Orthorhombic Ca2SiTe2Se2 from first principles

This crystal was modelled from Ca2SnSe4 (Cmmm; itself a constructed crystal) by replacing Sn by Si, then replacing 50% of the Se by Te in an ordered pattern.

VASP relaxed the cell in PBEsol, with PBE PAW potentials (Si, Ca_sv, Se, Te), a 450 eV cutoff, Gaussian smearing of 0.1 eV. A copy was also relaxed with the machine-learned potential PET-OMat-S, r2SCAN (GPAW) and mBEEF (VASP).

Computing times, on virtual CPUs of a shared AMD EPYC server
Method | k-points | One run
PBEsol (VASP) | 6×6×10 | not given
r2SCAN (GPAW) | 6×6×10 | 4.4 min on 8 CPUs
mBEEF (VASP) | 6×6×10 | not given
HSE06 (VASP) | 6×6×10 | not given
CAM-B3LYP (VASP) | 2×2×4 | not given
PET-OMat-S | n/a | under 1 s on 1 CPU
One run is the wall time to compute the 7-atom cell from scratch, at fixed geometry with those k-points, plus any analysis of its bands, orbitals and charges, which differs between methods. HSE06 (VASP) takes its exact exchange from every second k-point along each axis. Semilocal runs correct the energies, forces and stresses of CAM-B3LYP (VASP) for a coarse k-mesh, and a single run's time leaves them out.

A machine-learned potential finds that this structure, once disturbed, distorts and gains at least 138 meV per atom. mBEEF is a meta-GGA that was fitted to molecules, solids and adsorption together.

The crystal is orthorhombic (Cmmm). Its primitive cell in POSCAR format:
Ca2SiTe2Se2
1.0
4.7794 -5.6319 0
4.7794 5.6319 0
0 0 3.8957
Ca Se Te Si
2 2 2 1
Direct
0 0.5 0
0.5 0 0
0.3211 0.3211 0
0.6789 0.6789 0
0.7411 0.2589 0.5
0.2589 0.7411 0.5
0.5 0.5 0.5

Ca has 2 Se at 2.90 and 4 Te at 3.08 Å; Si has 4 Se at 2.59 and 2 Te at 2.72 Å.

Property | PBEsol | PET-OMat-S | r2SCAN | mBEEF
Formation energy (eV/atom) | −0.926 | −0.917 | −1.064 | −1.001
Volume per atom (Å³) | 29.96 | 31.53 | 31.01 | 31.73
Bulk modulus (GPa) | 33 | 30 | 35 | n/a
Shear modulus (GPa) | 19 | 18 | 21 | n/a
Debye temperature from elasticity (K) | 229 | 223 | 244 | n/a

It has no band gap in PBEsol. It has none in HSE06 either.

At 0 K, PBEsol in the program Quantum ESPRESSO finds no imaginary vibration at the zone centre, though r2SCAN finds it unstable, with imaginary vibration at the zone centre (down to 103i cm⁻¹).